Relaxed structures from a DFT study of N on O's site in amorphous In2O3

They can include metastable forms and reference structures, such as a clean host or a free molecule. Learned potentials proposed many of the starting structures, and made any amorphous part.

A periodic cell (In72NO107, charge +1), relaxed in r2SCAN:
180
Lattice="13.5936 0 0 0 13.5936 0 0 0 13.5936" pbc="T T T"
O 6.332 3.65 0.093
O 9.908 4.487 0.07
O 3.388 11.511 0.12
O 3.683 2.901 0.157
In 10.792 8.841 0.229
O 0.087 12.466 0.45
In 11.61 12.944 0.43
O 1.21 6.618 0.64
O 3.999 8.584 0.631
In 7.267 10.16 0.565
O 8.265 11.881 0.604
O 12.801 4.628 0.739
In 5.642 7.282 0.873
O 12.08 1.427 1.012
In 8.023 4.798 0.998
O 9.639 0.357 1.103
O 5.422 0.637 1.093
O 11.863 7.14 1.085
In 4.692 4.421 1.287
O 13.475 9.663 1.416
O 2.481 0.102 1.496
O 1.276 2.663 1.466
In 2.306 9.842 1.465
In 0.42 0.749 1.683
In 1.137 4.658 1.741
In 11.011 5.311 1.689
O 7.052 8.534 1.839
In 4.302 12.407 1.792
In 3.27 1.91 2.06
In 10.239 2.107 2.09
O 8.3 2.942 2.092
O 6.28 5.597 2.094
In 0.019 7.629 2.188
O 10.246 9.492 2.152
O 5.908 11.004 2.151
O 9.188 6.183 2.281
In 6.71 1.695 2.358
O 3.095 5.115 2.427
In 9.121 12.294 2.434
O 11.256 12.175 2.478
O 5.042 2.875 2.894
In 12.092 10.245 2.899
O 3.037 11.048 2.947
O 11.122 3.744 3.047
In 8.904 8.099 2.966
O 1.83 8.458 3.068
O 0.571 5.899 3.323
O 7.802 0.198 3.439
In 5.813 9.25 3.498
O 13.415 0.76 3.621
O 4.749 7.444 3.593
O 8.178 10.898 3.728
O 4.693 13.209 3.738
In 2.836 6.696 3.82
O 2.566 2.284 3.967
O 12.638 8.403 3.952
In 6.402 6.051 4.096
In 6.48 12.211 4.051
O 10.45 1.274 4.159
In 11.879 13.135 4.279
O 7.316 7.949 4.422
O 13.168 11.151 4.507
In 3.485 11.819 4.839
In 11.514 2.94 4.934
In 4.097 3.204 4.904
O 9.868 8.523 4.892
In 0.863 9.22 4.87
O 5.412 10.581 5.036
In 1.015 1.625 5.115
O 13.485 3.436 5.151
O 10.083 12.344 5.25
In 0.631 5.294 5.305
In 8.804 0.546 5.376
O 5.296 4.813 5.354
O 7.926 5.436 5.443
O 2.692 4.916 5.454
In 9.265 10.456 5.481
O 2.006 13.277 5.522
O 1.665 7.358 5.665
In 11.607 7.831 5.777
O 2.099 10.532 5.988
O 7.087 12.829 6.083
O 4.585 1.614 6.201
In 8.401 7.326 6.242
O 7.699 2.241 6.27
In 0.518 11.988 6.288
N 12.553 13.509 6.285
O 12.69 1.362 6.401
O 12.782 6.172 6.503
O 13.063 9.07 6.646
O 10.674 3.612 6.686
In 6.749 4.301 6.768
O 7.883 9.491 6.805
O 4.327 12.13 6.929
In 6.198 10.995 7.035
In 6.238 0.918 7.135
O 1.78 2.005 7.14
In 3.124 0.369 7.203
O 10.272 7.008 7.231
In 3.425 5.542 7.282
O 9.54 0.529 7.397
O 10.468 10.514 7.37
In 11.078 12.603 7.453
In 0.619 7.552 7.599
In 9.325 2.645 7.924
O 4.777 4.105 7.893
In 11.427 5.22 7.85
O 7.272 6.651 7.909
In 3.13 10.512 7.924
O 13.071 11.549 8.088
In 0.056 2.204 8.194
O 5.069 9.729 8.28
O 4.109 7.057 8.44
O 1.667 5.964 8.543
O 7.582 3.712 8.576
O 1.774 9.081 8.65
In 8.895 9.805 8.642
In 12.224 9.768 8.595
O 2.191 12.396 8.565
O 7.536 11.499 8.715
O 13.029 4.054 8.786
O 4.152 0.902 8.955
In 5.895 7.867 8.98
O 6.89 0.861 9.076
O 12.625 7.781 9.061
O 10.094 4.535 9.285
In 8.583 13.273 9.293
In 4.108 2.914 9.388
In 8.222 5.574 9.499
O 10.631 12.672 9.523
O 13.082 0.738 9.57
In 2.609 7.589 9.829
In 0.387 12.394 9.805
O 9.393 1.67 9.889
O 7.46 9.023 9.985
O 10.5 9.55 10.002
O 2.25 3.277 10.17
In 0.715 4.855 10.256
In 3.569 13.064 10.327
In 7.408 2.437 10.45
In 11.278 1.04 10.604
O 6.507 6.513 10.559
In 11.323 7.571 10.647
In 6.705 10.914 10.685
O 12.814 10.976 10.848
O 4.723 11.439 10.812
O 9.442 6.737 10.917
O 5.402 3.17 11.034
In 10.675 11.331 11.246
O 8.454 12.027 11.204
O 1.865 12.206 11.241
O 8.098 4.242 11.282
O 12.108 5.662 11.252
O 1.432 6.631 11.327
O 3.857 8.262 11.306
In 10.265 4.484 11.544
O 11.472 2.756 11.714
In 7.825 7.834 11.789
O 3.586 0.817 11.989
In 6.096 5.022 12.008
O 7.193 1.104 12.104
In 2.254 2.613 12.197
O 10.683 13.347 12.169
O 0.759 4.13 12.267
In 4.019 10.06 12.35
O 12.314 8.336 12.354
O 6.203 9.719 12.435
O 0.759 1.258 12.729
In 13.446 10.236 12.794
In 5.344 1.774 12.87
In 13.225 6.28 12.886
In 2.773 7.274 12.932
In 8.595 13.434 12.871
O 1.777 9.414 13.01
O 8.894 9.068 13.058
In 1.974 13.083 13.087
In 12.917 2.822 13.194
O 11.364 10.867 13.232
O 4.424 5.885 13.258
O 7.195 6.443 13.26

A periodic cell (In72NO107, charge +1), relaxed in HSE06:
180
Lattice="13.5936 0 0 0 13.5936 0 0 0 13.5936" pbc="T T T"
O 6.33 3.685 0.089
O 9.889 4.512 0.052
O 3.389 11.533 0.123
O 3.691 2.919 0.166
In 10.787 8.842 0.23
In 11.607 12.95 0.439
O 0.077 12.519 0.487
O 1.197 6.62 0.62
O 4 8.57 0.646
In 7.266 10.165 0.592
O 8.246 11.893 0.611
O 12.807 4.617 0.727
In 5.665 7.293 0.825
O 12.074 1.441 1.008
In 8.018 4.805 1.01
O 9.642 0.358 1.102
O 5.466 0.624 1.076
O 11.864 7.121 1.068
In 4.691 4.444 1.286
O 13.425 9.658 1.416
O 2.489 0.134 1.493
O 1.274 2.685 1.513
In 2.324 9.844 1.473
In 0.412 0.774 1.691
In 1.134 4.678 1.736
In 11.007 5.298 1.659
O 7.036 8.533 1.849
In 4.302 12.42 1.794
In 3.244 1.943 2.063
In 10.226 2.102 2.093
O 8.288 2.93 2.072
O 6.261 5.634 2.102
In 0.01 7.629 2.168
O 10.247 9.447 2.156
O 5.893 10.993 2.168
O 9.196 6.168 2.282
In 6.697 1.696 2.361
O 3.09 5.152 2.414
In 9.105 12.319 2.428
O 11.23 12.165 2.486
O 5.02 2.862 2.872
In 12.066 10.235 2.898
O 3.016 11.072 2.937
O 11.1 3.742 3.036
In 8.901 8.074 2.966
O 1.812 8.462 3.05
O 0.573 5.899 3.323
O 7.786 0.205 3.446
In 5.816 9.235 3.514
O 13.414 0.732 3.626
O 4.733 7.459 3.737
O 8.189 10.93 3.726
O 4.693 13.188 3.738
In 2.824 6.716 3.821
O 12.634 8.385 3.928
O 2.562 2.262 3.989
In 6.474 12.2 4.048
In 6.372 6.061 4.116
O 10.448 1.271 4.159
In 11.869 13.121 4.279
O 7.332 7.943 4.416
O 13.136 11.128 4.508
In 3.472 11.815 4.831
In 11.518 2.934 4.911
In 4.084 3.162 4.924
O 9.874 8.533 4.893
In 0.845 9.207 4.855
O 5.415 10.578 5.029
In 1.008 1.598 5.12
O 13.483 3.414 5.149
O 5.336 4.708 5.298
In 0.659 5.261 5.294
O 10.078 12.344 5.26
In 8.803 0.524 5.371
O 2.712 4.914 5.502
O 7.875 5.466 5.485
In 9.263 10.458 5.47
O 1.992 13.254 5.542
O 1.648 7.357 5.637
In 11.62 7.761 5.715
O 2.07 10.524 5.968
O 7.075 12.818 6.08
O 4.576 1.578 6.222
In 8.418 7.34 6.242
O 7.689 2.211 6.254
In 0.493 11.97 6.278
N 12.536 13.486 6.285
O 12.692 1.316 6.397
O 12.82 6.134 6.496
O 13.035 9.026 6.609
O 10.697 3.562 6.685
In 6.758 4.2 6.711
O 7.892 9.531 6.805
O 4.308 12.106 6.912
In 6.182 10.982 7.029
In 6.239 0.887 7.123
O 10.31 6.929 7.137
In 3.11 0.341 7.222
O 1.749 1.954 7.153
In 3.427 5.51 7.338
O 9.521 0.524 7.392
O 10.433 10.542 7.373
In 11.062 12.614 7.459
In 0.617 7.542 7.584
In 11.45 5.181 7.825
In 9.329 2.635 7.918
O 4.785 4.06 7.872
In 3.117 10.501 7.895
O 7.381 6.801 7.977
O 13.068 11.513 8.096
In 0.024 2.171 8.181
O 5.048 9.698 8.237
O 7.617 3.743 8.535
O 1.671 5.971 8.539
O 4.155 6.978 8.525
In 12.152 9.742 8.485
O 1.813 9.031 8.606
O 2.193 12.361 8.577
In 8.857 9.849 8.661
O 7.497 11.522 8.731
O 13.065 4.031 8.788
O 4.132 0.886 8.969
O 12.616 7.809 9.04
In 5.912 7.887 8.996
O 6.906 0.905 9.053
O 10.12 4.55 9.273
In 8.567 13.282 9.297
In 4.16 2.891 9.4
In 8.252 5.592 9.475
O 10.61 12.684 9.52
O 13.061 0.722 9.569
In 2.625 7.585 9.832
In 0.388 12.378 9.802
O 9.402 1.674 9.872
O 7.446 9.072 10.027
O 10.502 9.585 9.979
O 2.341 3.327 10.207
In 0.768 4.838 10.242
In 3.574 13.072 10.356
In 7.437 2.453 10.452
In 11.27 1.039 10.613
O 6.537 6.528 10.567
In 11.345 7.595 10.639
In 6.706 10.944 10.732
O 4.726 11.45 10.822
O 9.465 6.771 10.88
O 12.833 11.05 10.934
O 5.449 3.179 11.029
O 8.123 4.26 11.248
In 10.709 11.351 11.239
O 8.449 12.056 11.203
O 1.86 12.282 11.247
O 12.092 5.687 11.263
O 1.456 6.619 11.318
O 3.812 8.306 11.331
In 10.279 4.495 11.532
O 11.465 2.755 11.712
In 7.867 7.826 11.777
O 3.615 0.848 11.994
In 6.121 5.034 11.998
O 7.219 1.133 12.111
In 2.276 2.629 12.205
O 0.748 4.116 12.239
O 10.681 13.353 12.176
O 12.3 8.349 12.355
In 4.029 10.084 12.37
O 6.186 9.774 12.477
O 0.787 1.294 12.76
In 13.427 10.225 12.82
In 5.362 1.789 12.88
In 13.222 6.266 12.876
In 2.773 7.286 12.935
In 8.593 13.434 12.875
O 8.879 9.047 13.087
O 1.76 9.434 13.056
In 1.963 13.101 13.106
In 12.914 2.821 13.178
O 4.438 5.902 13.247
O 11.342 10.874 13.241
O 7.213 6.448 13.25

A periodic cell (In72NO107, net moment 1 μB), relaxed in r2SCAN:
180
Lattice="13.5936 0 0 0 13.5936 0 0 0 13.5936" pbc="T T T"
O 9.854 4.42 0.007
O 3.644 2.835 0.231
In 10.785 8.921 0.202
O 3.47 11.543 0.193
O 0.105 12.425 0.311
O 8.325 11.844 0.436
In 11.631 13.007 0.351
In 7.268 10.149 0.511
O 12.757 4.713 0.668
O 1.159 6.747 0.694
In 5.691 7.263 0.72
O 4.016 8.551 0.744
O 12.049 1.503 0.937
O 9.624 0.392 0.96
In 7.967 4.768 0.966
O 5.65 0.539 1.119
O 11.867 7.225 1.107
In 4.689 4.387 1.23
O 13.518 9.707 1.474
In 2.347 9.862 1.525
O 2.55 0.193 1.586
In 0.441 0.884 1.578
In 1.112 4.76 1.613
In 10.952 5.382 1.573
O 7.022 8.519 1.782
In 4.39 12.485 1.829
O 1.26 2.782 1.858
In 10.163 2.142 1.968
O 6.236 5.623 2.04
O 8.212 2.936 2.099
O 9.149 6.263 2.108
O 10.274 9.534 2.128
O 3.074 5.213 2.231
O 5.997 10.998 2.151
In 13.583 7.686 2.289
In 9.143 12.28 2.256
In 3.164 2.027 2.383
O 11.263 12.236 2.403
In 6.648 1.658 2.615
O 5 2.907 2.882
O 11.051 3.804 2.913
In 8.897 8.142 2.937
In 12.107 10.298 2.922
O 3.174 11.037 2.978
O 1.868 8.437 3.141
O 7.905 0.102 3.354
O 0.564 5.898 3.352
In 5.718 9.198 3.428
O 13.494 0.723 3.511
O 8.401 10.949 3.727
In 2.828 6.615 3.761
O 4.716 7.407 3.815
O 4.851 13.231 3.778
In 6.599 12.103 4.006
O 10.486 1.32 4.065
In 6.369 6.05 4.073
O 12.722 8.523 4.066
In 11.918 13.207 4.194
O 2.577 2.323 4.353
O 7.298 7.976 4.351
O 13.049 11.335 4.492
In 11.328 3.114 4.815
O 9.91 8.545 4.831
In 3.582 11.849 4.874
In 1.019 9.115 4.983
O 5.443 10.546 4.99
O 8.19 5.537 5.097
In 0.896 1.501 5.217
In 8.885 0.471 5.275
O 2.683 5.038 5.292
In 0.567 5.16 5.287
In 4.044 3.269 5.432
O 13.295 3.316 5.353
O 5.621 4.607 5.379
In 9.418 10.534 5.511
O 10.335 12.439 5.474
O 2.075 13.203 5.549
O 7.429 1.997 5.551
O 1.863 7.374 5.937
In 11.606 8.098 5.97
O 2.151 10.543 5.994
O 7.223 12.678 6.022
N 12.851 0.208 6.113
In 8.473 7.378 6.124
In 7.469 3.982 6.189
In 0.499 11.957 6.244
O 4.535 1.462 6.346
O 10.396 3.772 6.516
O 12.853 6.281 6.456
O 13.232 9.24 6.69
O 7.931 9.524 6.711
In 6.315 0.791 6.943
In 6.254 10.922 6.989
O 4.409 12.099 6.964
In 3.178 5.883 7.187
O 10.302 6.961 7.195
In 3.07 0.288 7.311
O 9.38 0.668 7.335
O 1.455 1.698 7.298
O 10.594 10.015 7.253
O 3.897 3.986 7.525
In 11.348 13.294 7.506
In 11.478 5.227 7.724
In 0.586 7.646 7.714
O 7.412 6.735 7.817
In 3.197 10.488 7.933
O 13.054 11.815 8.083
In 9.765 2.622 8.214
O 7.744 3.576 8.217
O 5.112 9.637 8.203
O 11.683 1.663 8.467
O 4.17 6.929 8.611
In 8.948 9.729 8.573
O 1.622 6.113 8.7
O 1.843 9.126 8.744
In 12.227 10.006 8.667
O 7.577 11.421 8.682
O 2.289 12.297 8.672
In 0.156 2.253 8.764
O 13.101 4.237 8.762
O 6.803 0.754 8.929
In 5.972 7.827 8.889
O 12.572 7.969 9.041
O 3.956 0.963 9.082
O 10.169 4.528 9.239
In 8.569 13.235 9.197
In 3.855 2.992 9.26
In 8.211 5.465 9.301
O 10.611 12.588 9.357
In 2.656 7.627 9.921
In 0.518 12.361 9.9
O 7.507 8.986 9.955
O 10.462 9.595 10.047
O 9.262 1.536 10.051
O 1.952 3.168 10.129
O 13.462 0.711 10.21
In 7.244 2.347 10.277
In 0.621 4.995 10.364
O 6.574 6.467 10.442
In 3.619 13.05 10.398
In 11.348 1.045 10.527
In 11.316 7.626 10.615
In 6.755 10.866 10.661
O 5.28 3.258 10.796
O 9.491 6.644 10.845
O 12.83 10.944 10.784
O 4.775 11.413 10.773
O 8.04 4.159 11.054
O 8.46 12.046 11.147
In 10.656 11.38 11.207
O 12.155 5.728 11.272
O 1.398 6.725 11.435
O 3.868 8.287 11.413
O 1.981 12.085 11.375
In 10.22 4.516 11.479
O 11.507 2.838 11.586
In 7.891 7.755 11.697
In 6.071 4.984 11.867
O 7.039 1.066 11.989
O 3.575 0.804 12.065
O 10.697 13.37 12.085
In 2.281 2.606 12.209
O 12.297 8.419 12.34
In 3.993 10.132 12.343
O 0.861 4.16 12.374
O 6.175 9.711 12.417
In 13.487 10.354 12.833
In 8.551 13.498 12.752
In 13.188 6.486 12.918
O 0.822 1.352 13.031
In 5.335 1.726 13.002
In 2.783 7.305 13.015
O 8.884 9.011 13.017
In 12.862 2.916 13.115
O 7.215 6.373 13.145
O 1.807 9.473 13.076
O 4.427 5.876 13.171
O 11.372 10.922 13.195
In 2.06 13.099 13.167
O 6.305 3.657 13.557

A periodic cell (In72NO107, net moment 1 μB), relaxed in HSE06:
180
Lattice="13.5936 0 0 0 13.5936 0 0 0 13.5936" pbc="T T T"
O 3.652 2.849 0.189
In 10.791 8.922 0.208
O 3.469 11.555 0.189
O 0.098 12.432 0.31
In 11.634 13.003 0.355
In 7.274 10.146 0.534
O 8.313 11.847 0.46
O 12.771 4.697 0.671
O 1.159 6.736 0.688
In 5.696 7.261 0.723
O 4.015 8.538 0.746
O 12.053 1.499 0.937
In 7.972 4.78 0.939
O 9.624 0.391 0.96
O 5.659 0.502 1.084
O 11.878 7.205 1.106
In 4.694 4.388 1.194
O 13.504 9.698 1.496
In 2.348 9.847 1.536
O 2.554 0.217 1.581
In 0.447 0.909 1.586
In 1.115 4.76 1.621
In 10.956 5.369 1.554
O 7.029 8.513 1.789
In 4.381 12.471 1.831
O 1.286 2.791 1.879
In 10.174 2.125 1.975
O 8.233 2.929 2.034
O 6.239 5.619 2.031
O 9.16 6.237 2.122
O 10.294 9.486 2.142
O 3.084 5.205 2.213
O 5.986 10.979 2.17
In 13.59 7.681 2.282
In 9.13 12.306 2.268
In 3.177 2.034 2.395
O 11.242 12.225 2.395
In 6.674 1.654 2.514
O 5.028 2.878 2.778
O 11.041 3.796 2.902
In 8.914 8.108 2.937
In 12.102 10.29 2.928
O 3.123 11.058 2.965
O 1.879 8.41 3.153
O 7.88 0.121 3.357
O 0.583 5.897 3.352
O 13.494 0.702 3.51
In 5.762 9.182 3.454
In 2.856 6.595 3.738
O 8.401 10.989 3.742
O 4.734 7.399 3.826
O 4.823 13.196 3.774
In 6.582 12.109 4.01
O 10.481 1.32 4.064
In 6.368 6.03 4.066
O 12.744 8.507 4.061
In 11.9 13.205 4.18
O 7.321 7.951 4.346
O 2.605 2.31 4.372
O 12.982 11.345 4.501
In 11.346 3.103 4.796
O 9.914 8.556 4.836
In 3.56 11.831 4.864
In 1.033 9.06 5.001
O 5.443 10.539 4.984
O 8.151 5.538 5.132
In 0.907 1.476 5.203
In 8.876 0.465 5.282
O 13.316 3.297 5.297
O 5.609 4.555 5.336
In 0.575 5.139 5.272
O 2.679 5.064 5.306
In 4.002 3.274 5.511
In 9.417 10.537 5.514
O 10.317 12.45 5.465
O 7.453 1.99 5.605
O 2.059 13.182 5.563
In 11.622 8.05 5.925
O 1.881 7.384 5.999
O 2.115 10.531 5.979
O 7.187 12.69 6.025
N 12.834 0.187 6.118
In 8.484 7.382 6.128
In 7.435 3.972 6.188
In 0.471 11.938 6.224
O 4.526 1.474 6.411
O 10.461 3.743 6.512
O 12.886 6.25 6.456
O 13.203 9.207 6.675
O 7.926 9.546 6.713
O 4.374 12.07 6.942
In 6.316 0.799 6.954
In 6.237 10.922 6.986
O 10.333 6.919 7.125
In 3.15 5.914 7.214
In 3.055 0.264 7.321
O 9.387 0.664 7.337
O 1.431 1.67 7.289
O 10.55 10.045 7.274
In 11.342 13.312 7.52
O 3.862 4.016 7.553
In 11.5 5.201 7.71
In 0.57 7.655 7.737
O 7.451 6.793 7.845
In 3.181 10.476 7.914
O 13.056 11.793 8.079
In 9.761 2.627 8.202
O 7.77 3.614 8.198
O 5.1 9.63 8.181
O 11.673 1.67 8.478
O 4.174 6.933 8.634
In 8.918 9.767 8.587
In 12.186 10.01 8.637
O 1.612 6.133 8.723
O 1.855 9.112 8.74
O 7.552 11.443 8.694
O 2.29 12.275 8.685
In 0.149 2.241 8.754
O 13.119 4.223 8.778
O 6.821 0.791 8.928
In 5.974 7.838 8.894
O 12.557 8 9.045
O 3.924 0.947 9.093
O 10.182 4.539 9.222
In 8.566 13.248 9.198
In 3.868 2.973 9.261
In 8.227 5.477 9.292
O 10.604 12.604 9.358
In 2.659 7.636 9.933
In 0.51 12.355 9.896
O 9.264 1.546 10.036
O 7.492 9.013 9.976
O 10.451 9.617 10.047
O 1.984 3.169 10.139
O 13.443 0.703 10.187
In 7.265 2.357 10.301
In 0.643 4.987 10.367
O 6.594 6.48 10.44
In 3.604 13.042 10.411
In 11.339 1.058 10.531
In 11.33 7.651 10.626
In 6.756 10.887 10.685
O 5.314 3.28 10.753
O 9.51 6.666 10.822
O 12.832 10.957 10.8
O 4.783 11.431 10.798
O 8.06 4.176 11.034
O 8.46 12.061 11.149
In 10.68 11.396 11.2
O 12.163 5.749 11.273
O 1.419 6.713 11.444
O 3.834 8.322 11.431
O 1.959 12.127 11.38
In 10.238 4.536 11.456
O 11.489 2.838 11.602
In 7.918 7.753 11.691
In 6.082 4.997 11.85
O 7.06 1.086 12.013
O 3.576 0.806 12.063
O 10.701 13.373 12.089
In 2.276 2.602 12.205
O 0.841 4.138 12.349
O 12.294 8.418 12.356
O 6.178 9.758 12.445
In 4.018 10.145 12.367
In 13.483 10.366 12.847
In 8.552 13.483 12.76
In 13.19 6.481 12.92
O 0.824 1.364 13.047
In 5.327 1.716 12.995
In 2.785 7.312 13.02
O 8.886 8.987 13.04
In 12.858 2.913 13.107
O 7.209 6.389 13.135
O 1.788 9.487 13.113
O 4.439 5.893 13.163
O 11.37 10.921 13.192
In 2.055 13.106 13.179
O 6.309 3.669 13.526
O 9.851 4.49 13.562

A periodic cell (In72NO107, charge -1), relaxed in r2SCAN:
180
Lattice="13.5936 0 0 0 13.5936 0 0 0 13.5936" pbc="T T T"
O 9.849 4.467 0.005
O 3.657 2.842 0.22
In 10.769 8.945 0.215
O 3.444 11.545 0.201
O 0.127 12.437 0.294
In 11.641 13.013 0.371
In 7.225 10.182 0.572
O 8.378 11.812 0.592
O 12.757 4.745 0.678
O 1.172 6.744 0.663
In 5.68 7.255 0.741
O 4.009 8.538 0.748
O 12.057 1.53 0.941
In 7.971 4.773 0.984
O 9.658 0.338 1.06
O 5.669 0.485 1.077
O 11.856 7.244 1.088
In 4.689 4.374 1.241
O 13.54 9.679 1.422
In 2.358 9.874 1.516
O 2.566 0.235 1.567
In 0.449 0.887 1.564
In 1.147 4.777 1.584
In 10.942 5.41 1.578
O 1.265 2.8 1.816
O 7.002 8.511 1.799
In 4.341 12.5 1.841
In 10.171 2.127 1.99
O 8.211 2.919 2.092
O 6.237 5.608 2.051
O 9.144 6.296 2.137
O 5.874 10.966 2.145
In 0.013 7.663 2.246
O 10.288 9.582 2.159
O 3.093 5.224 2.263
In 3.131 2.046 2.444
O 11.419 12.222 2.366
In 9.263 12.158 2.452
In 6.653 1.607 2.565
O 5.006 2.862 2.848
O 11.031 3.83 2.913
In 8.87 8.197 2.947
In 12.17 10.292 2.891
O 3.068 11.105 2.987
O 1.858 8.452 3.114
O 7.867 0.047 3.345
O 0.581 5.879 3.338
O 13.552 0.708 3.491
In 5.757 9.177 3.477
O 8.18 10.672 3.653
In 2.809 6.657 3.789
O 4.719 7.391 3.833
O 4.832 13.236 3.79
O 12.679 8.42 3.978
In 6.56 12.069 3.972
O 10.478 1.358 4.073
In 6.363 6.013 4.088
In 11.945 13.228 4.196
O 2.5 2.373 4.397
O 7.294 7.914 4.385
O 13.372 11.085 4.399
O 10.069 12.294 4.729
In 11.278 3.143 4.822
O 9.887 8.516 4.857
In 0.963 9.234 4.908
In 3.556 11.857 4.886
O 5.385 10.534 5.009
O 8.171 5.48 5.143
In 8.894 0.435 5.249
In 0.575 5.075 5.244
In 0.824 1.458 5.289
O 2.674 5.077 5.329
O 13.245 3.28 5.371
O 5.603 4.55 5.358
In 3.982 3.276 5.498
In 9.306 10.491 5.466
O 7.455 1.93 5.637
O 2.087 13.232 5.587
In 11.644 7.892 5.776
O 1.851 7.467 5.891
O 2.158 10.563 6.044
O 7.249 12.6 6
N 12.788 0.089 6.056
In 7.416 3.924 6.217
In 8.467 7.33 6.15
In 0.48 11.974 6.208
O 4.545 1.483 6.368
O 12.876 6.204 6.421
O 10.392 3.788 6.544
O 13.085 9.189 6.622
O 7.891 9.464 6.749
In 6.278 0.678 6.943
In 6.238 10.903 6.994
O 4.456 12.162 6.979
In 3.16 5.935 7.201
O 10.341 6.968 7.17
In 3.068 0.324 7.334
O 9.519 0.551 7.284
O 1.54 1.813 7.321
O 10.446 10.454 7.279
O 3.924 4.05 7.558
In 11.535 13.38 7.647
In 0.576 7.691 7.654
In 11.5 5.218 7.758
O 7.407 6.728 7.851
In 3.194 10.52 7.938
O 13.134 11.746 8.119
In 9.762 2.603 8.198
O 7.748 3.565 8.243
O 5.092 9.642 8.212
O 11.703 1.756 8.537
In 12.139 9.985 8.514
O 4.164 6.958 8.63
In 8.913 9.793 8.582
O 1.599 6.167 8.68
O 1.813 9.162 8.725
O 7.546 11.451 8.71
O 2.333 12.333 8.702
In 0.2 2.268 8.782
O 13.132 4.255 8.777
O 6.867 0.738 8.905
In 5.971 7.842 8.922
O 12.564 7.981 9.009
O 4.018 0.985 9.088
O 10.168 4.534 9.249
In 8.632 13.225 9.188
In 3.872 3.009 9.265
In 8.207 5.454 9.319
O 10.698 12.687 9.454
In 2.629 7.679 9.909
In 0.548 12.31 9.926
O 9.277 1.548 10.022
O 7.5 9.006 9.985
O 10.477 9.623 10
O 1.974 3.194 10.148
O 13.473 0.676 10.169
In 7.266 2.32 10.293
In 0.635 5.024 10.369
In 3.644 13.069 10.395
O 6.577 6.471 10.466
In 11.36 1.068 10.58
In 11.324 7.658 10.599
In 6.776 10.895 10.71
O 5.305 3.244 10.806
O 9.499 6.665 10.848
O 4.797 11.436 10.774
O 12.848 10.965 10.86
O 8.048 4.153 11.069
In 10.71 11.399 11.221
O 8.499 12.041 11.187
O 12.163 5.748 11.253
O 1.404 6.749 11.423
O 3.879 8.315 11.386
O 2.033 12.06 11.381
In 10.229 4.54 11.481
O 11.518 2.867 11.614
In 7.898 7.759 11.72
In 6.082 4.977 11.882
O 7.082 1.045 12.024
O 3.579 0.814 12.06
O 10.687 13.398 12.136
In 2.289 2.627 12.223
O 12.28 8.428 12.335
In 3.973 10.165 12.324
O 0.87 4.187 12.388
O 6.16 9.762 12.455
In 13.496 10.356 12.844
In 13.173 6.504 12.91
In 8.554 13.441 12.867
O 0.819 1.364 13.007
In 5.345 1.721 12.998
In 2.798 7.325 12.995
In 12.873 2.944 13.143
O 8.86 9.014 13.054
O 1.828 9.467 13.054
O 4.426 5.873 13.173
O 7.211 6.375 13.163
O 11.367 10.924 13.213
In 2.062 13.112 13.154
O 6.315 3.652 13.567
